Relaxed surfaces of Ga2MgGeN4 (Pmn21)

Miller indices refer to the conventional cell with roughly a = 6.5 Å, b = 5.5 Å, c = 5.2 Å. A slab's termination, or an adsorbate's site, needn't be the most stable one. Unless it was free, the lattice is the bulk crystal's, which may come from another functional.

A (010) slab (8 Ga, 4 Ge, 4 Mg and 16 N atoms), relaxed in r2SCAN+rVV10:
32
Lattice="5.1752 0 0 0 6.4675 0 0 0 23.5018" pbc="T T F"
N 3.249 1.533 7.217
N 3.249 4.934 7.217
Ga 5.038 1.595 7.457
Ga 5.038 4.873 7.457
N 0.763 0 7.931
Ge 2.642 0 7.954
Mg 2.611 3.234 8.02
N 0.56 3.234 8.173
N 3.106 0 9.834
Mg 0.03 0 9.961
N 3.313 3.234 10.05
Ge 5.166 3.234 10.012
Ga 2.602 1.602 10.804
N 0.65 1.73 10.845
N 0.65 4.737 10.845
Ga 2.602 4.866 10.804
N 3.238 1.503 12.657
Ga 0.014 1.632 12.698
Ga 0.014 4.836 12.698
N 3.238 4.964 12.657
N 0.725 0 13.452
Ge 2.578 0 13.489
Mg 2.618 3.234 13.541
N 0.519 3.234 13.668
N 3.147 0 15.329
Mg 0.023 0 15.481
Ge 0.054 3.234 15.548
N 3.35 3.234 15.571
Ga 2.451 1.639 16.044
Ga 2.451 4.828 16.044
N 0.661 1.701 16.285
N 0.661 4.767 16.285

A (230) slab (28 Ga, 14 Ge, 14 Mg and 56 N atoms), relaxed in r2SCAN+rVV10:
112
Lattice="5.1752 0 0 0 22.3049 0 0 0 27.0797" pbc="T T F"
N 3.267 0.467 7.189
Mg 2.563 2.311 7.179
N 0.573 2.418 7.225
Ga 5.066 0.697 7.394
N 0.763 21.767 8.577
Ge 2.64 21.792 8.581
Ge 0.038 3.327 8.713
N 3.249 20.092 8.722
N 3.331 3.35 8.805
N 0.665 5.054 8.839
N 3.255 8.769 8.841
Mg 2.552 10.621 8.788
N 0.558 10.726 8.841
Ga 5.04 20.167 8.964
Ga 2.489 4.999 9.061
Ga 5.062 9.005 9.054
N 3.111 0.408 10.232
Mg 0.045 0.485 10.336
Ga 2.593 2.272 10.321
N 0.645 2.443 10.278
Ga 0.009 6.035 10.341
N 3.246 6.139 10.333
N 0.735 7.818 10.271
Ge 2.597 7.891 10.278
Ge 0.031 11.635 10.332
Mg 2.605 19.009 10.259
N 3.321 11.657 10.422
N 0.653 13.367 10.41
N 3.232 17.109 10.411
N 0.55 19.073 10.402
Ga 2.476 13.315 10.625
Ga 5.03 17.301 10.587
N 0.731 16.158 11.797
Ge 2.596 16.228 11.848
Ga 0.011 3.245 11.91
N 3.113 8.734 11.904
N 0.634 10.768 11.91
Ga 5.173 14.362 11.9
N 3.235 14.471 11.88
Ga 2.607 21.793 11.873
N 3.234 3.131 11.958
N 0.528 5.139 12.044
Mg 2.624 5.098 12.03
Mg 0.04 8.787 12.002
Ga 2.58 10.608 11.953
N 3.306 19.984 12.04
Ge 5.161 19.972 12.008
N 0.65 21.691 11.973
N 3.237 0.495 13.423
N 0.732 2.188 13.378
Ga 0.005 0.401 13.513
Ge 2.595 2.235 13.459
Ga 0.013 11.589 13.548
N 3.098 17.043 13.478
Mg 0.026 17.092 13.512
Ga 2.601 18.955 13.531
N 0.639 19.066 13.492
Ge 0.007 6.005 13.62
Ga 2.593 7.84 13.567
N 3.227 11.479 13.588
N 0.51 13.502 13.601
Mg 2.613 13.453 13.568
N 3.319 6.052 13.701
N 0.649 7.745 13.656
Mg 0.036 3.142 15.049
N 3.116 3.101 15.036
N 0.718 10.561 15.04
N 0.646 5.109 15.122
N 3.238 8.854 15.106
Ge 2.574 10.573 15.072
Ga 5.168 19.937 15.126
Mg 2.627 21.758 15.078
Ga 2.598 4.995 15.17
Ga 0.019 8.752 15.207
Ge 0.008 14.317 15.232
N 0.648 16.074 15.199
Ga 2.585 16.183 15.18
N 3.222 19.777 15.17
N 0.525 21.811 15.176
N 3.319 14.387 15.283
Ga 2.442 13.244 16.492
Ga 5.064 17.23 16.454
N 0.658 2.101 16.747
Ga 2.597 2.205 16.738
Mg 2.633 7.755 16.744
N 3.137 11.472 16.677
N 0.645 13.436 16.668
N 3.241 17.178 16.67
N 0.734 18.887 16.657
Ge 2.618 18.91 16.748
Ge 0.009 0.349 16.802
N 3.322 0.422 16.809
N 3.232 5.797 16.802
Ga 0.005 5.968 16.758
N 0.523 7.833 16.848
Mg 0.018 11.536 16.821
Ga 5.076 3.241 18.019
Ga 2.474 21.54 18.026
Ga 2.452 10.378 18.116
N 3.253 3.186 18.241
N 3.146 19.819 18.239
N 0.667 21.776 18.239
N 0.744 4.89 18.275
Mg 5.14 19.924 18.292
Ge 2.626 4.913 18.366
N 0.662 10.453 18.357
Ge 0.053 8.753 18.499
N 3.351 8.778 18.503
Ga 2.478 7.543 19.686
N 3.16 5.822 19.855
Mg 5.151 5.929 19.901
N 0.679 7.773 19.891

A (120) slab (20 Ga, 10 Ge, 10 Mg and 40 N atoms), relaxed in r2SCAN+rVV10:
80
Lattice="5.1752 0 0 0 14.0562 0 0 0 27.8167" pbc="T T F"
N 3.265 0.735 7.183
Ga 5.063 0.939 7.412
Mg 2.56 2.569 7.379
N 0.569 2.67 7.442
N 3.248 11.953 8.414
N 0.761 13.632 8.446
Ge 2.638 13.658 8.454
Ga 5.04 11.994 8.656
Ge 0.033 3.409 9.02
N 3.327 3.422 9.113
N 0.659 5.113 9.347
Ga 2.484 5.03 9.559
N 3.235 8.794 9.787
Mg 2.605 10.696 9.815
Ga 5.032 8.962 9.996
N 0.548 10.748 9.965
N 3.108 0.337 10.196
Mg 0.042 0.399 10.305
Ga 2.589 2.176 10.497
N 0.641 2.353 10.473
Ga 0.002 5.909 10.953
N 3.238 6.012 10.959
N 0.732 7.704 11.084
Ge 2.598 7.761 11.118
N 3.308 11.481 11.697
Ge 5.164 11.469 11.657
Ga 2.604 13.294 11.72
N 0.648 13.184 11.807
N 3.23 2.843 12.222
Ga 0.007 2.961 12.186
N 0.525 4.829 12.538
Mg 2.619 4.785 12.524
N 3.106 8.41 12.821
Mg 0.03 8.441 12.924
N 0.644 10.411 13.025
Ga 2.597 10.293 13.051
N 3.234 0.06 13.376
N 0.728 1.746 13.525
Ga 0.002 14.008 13.451
Ge 2.59 1.781 13.61
Ge 0.002 5.501 14.207
N 3.315 5.535 14.292
N 0.647 7.222 14.441
Ga 2.59 7.33 14.366
N 3.231 10.927 14.791
Ga 0.01 11.045 14.766
Mg 2.618 12.897 14.893
N 0.519 12.928 14.996
Mg 0.031 2.497 15.293
N 3.112 2.452 15.279
Ga 2.594 4.321 15.631
N 0.643 4.439 15.594
N 3.236 8.154 16.01
Ga 0.016 8.044 16.097
N 0.72 9.857 16.119
Ge 2.576 9.869 16.16
Ge 0.01 13.577 16.698
N 3.32 13.634 16.733
N 0.651 1.27 16.858
Ga 2.589 1.373 16.864
N 3.229 4.928 17.343
Ga 0.001 5.105 17.32
Mg 2.63 6.882 17.512
N 0.521 6.945 17.62
Ga 2.445 12.376 17.821
N 3.136 10.589 17.851
Mg 0.018 10.642 18.002
N 0.647 12.544 18.03
Ga 5.071 2.252 18.258
N 3.247 2.169 18.47
N 0.739 3.86 18.704
Ge 2.621 3.873 18.796
Ga 2.452 9.344 19.16
Ge 0.05 7.68 19.362
N 3.348 7.706 19.371
N 0.66 9.385 19.402
N 3.157 4.612 20.374
Mg 5.148 4.713 20.438
Ga 2.476 6.343 20.405
N 0.677 6.547 20.633

A (210) slab (16 Ga, 8 Ge, 8 Mg and 32 N atoms), relaxed in r2SCAN+rVV10:
64
Lattice="5.1752 0 0 0 12.7625 0 0 0 23.7943" pbc="T T F"
N 0.652 10.497 7.133
Mg 2.566 0.821 7.323
N 0.57 0.915 7.337
N 0.7 7.107 7.254
N 0.65 3.963 7.384
Ga 2.399 10.4 7.519
Ga 2.463 4.015 7.585
Ge 2.399 7.186 7.556
Mg 0.007 8.845 8.021
Ga 0.019 5.586 8.13
N 3.258 5.66 8.059
N 3.147 8.724 8.147
Ga 0.054 12.009 8.074
Ge 0.043 2.405 8.173
N 3.332 2.503 8.244
N 3.272 11.919 8.269
N 0.647 2.472 9.97
N 0.741 11.865 9.987
Ge 2.589 11.94 10.029
Ga 2.58 2.36 10.084
Mg 2.618 5.593 10.127
N 0.522 5.658 10.082
N 0.642 8.733 10.101
Ga 2.578 8.799 10.102
N 3.138 0.712 10.936
Mg 0.05 0.765 10.941
Ga 0.025 10.374 10.945
N 3.251 10.418 10.869
Ga 0.01 3.981 10.956
Ge 0.008 7.224 10.962
N 3.317 7.282 11.025
N 3.236 3.899 11.077
N 0.649 7.225 12.717
Ga 2.612 0.75 12.85
N 0.729 3.841 12.769
Ge 2.596 3.9 12.833
Ga 2.598 7.143 12.838
N 0.663 0.705 12.925
N 0.55 10.411 12.858
Mg 2.638 10.359 12.853
Ga 5.165 2.325 13.692
N 3.23 2.39 13.694
Mg 0.031 5.53 13.668
N 3.11 5.466 13.712
Ga 5.168 8.764 13.71
N 3.234 8.651 13.824
Ge 0.002 11.946 13.766
N 3.329 12.021 13.808
N 0.685 11.967 15.525
N 0.559 2.4 15.647
N 0.744 8.621 15.55
Ge 2.63 8.719 15.622
N 0.671 5.464 15.735
Ga 2.607 5.538 15.664
Ga 2.642 11.877 15.72
Mg 2.595 2.278 15.773
Ge 4.987 3.938 16.238
Ga 5.05 7.109 16.209
Ga 4.986 0.724 16.275
N 3.238 7.161 16.41
N 3.287 4.017 16.541
N 3.158 10.209 16.457
Mg 5.154 10.303 16.471
N 3.24 0.626 16.661
